Relaxed structures from a DFT study of gaseous ZrCl2(OMe)2; name: dichlorodimethoxozirconium

They can include metastable forms and fragments. An ion may have rearranged or come apart. Learned potentials proposed many of the starting structures.

The neutral form of ZrCl2(OMe)2 (2 C, 2 Cl, 6 H, 2 O and 1 Zr atoms, singlet), relaxed in ωB97X-D3(BJ):
13
pbc="F F F"
Zr 0.915 0.903 0.132
Cl 3.24 0.486 0.002
Cl 0.47 3.192 0.528
C -0.432 -0.916 2.52
O 0.19 -0.115 1.55
H -0.96 -0.281 3.249
H -1.159 -1.597 2.047
H 0.324 -1.516 3.053
C -0.543 -0.049 -2.66
O 0.107 0.399 -1.5
H -1.26 -0.849 -2.413
H 0.196 -0.441 -3.377
H -1.088 0.785 -3.131

The cation of ZrCl2(OMe)2 (2 C, 2 Cl, 6 H, 2 O and 1 Zr atoms, charge +1, doublet), relaxed in ωB97X-D3(BJ):
13
pbc="F F F"
Zr 0.835 0.87 0.044
Cl 3.122 1.105 -0.053
Cl -0.303 2.698 0.865
C -0.412 -0.853 2.62
O 0.365 -0.671 1.521
H -1.076 -0.012 2.864
H -0.942 -1.832 2.505
H 0.282 -1.119 3.462
C -0.399 -0.051 -2.834
O 0.088 0.244 -1.522
H -0.837 -1.058 -2.824
H 0.44 -0.013 -3.543
H -1.163 0.691 -3.105

The anion of ZrCl2(OMe)2 (2 C, 2 Cl, 6 H, 2 O and 1 Zr atoms, charge -1, doublet), relaxed in ωB97X-D3(BJ):
13
pbc="F F F"
Zr 0.238 -0.657 0.773
Cl -0.32 -1.616 -1.459
Cl 0.89 -1.047 3.123
C 2.69 0.466 -1.016
O 1.978 -0.046 0.055
H 3.772 0.239 -0.918
H 2.339 0.035 -1.975
H 2.59 1.569 -1.087
C -2.864 0.222 0.486
O -1.67 -0.205 1.039
H -3.724 -0.066 1.125
H -2.894 1.326 0.374
H -3.025 -0.22 -0.518
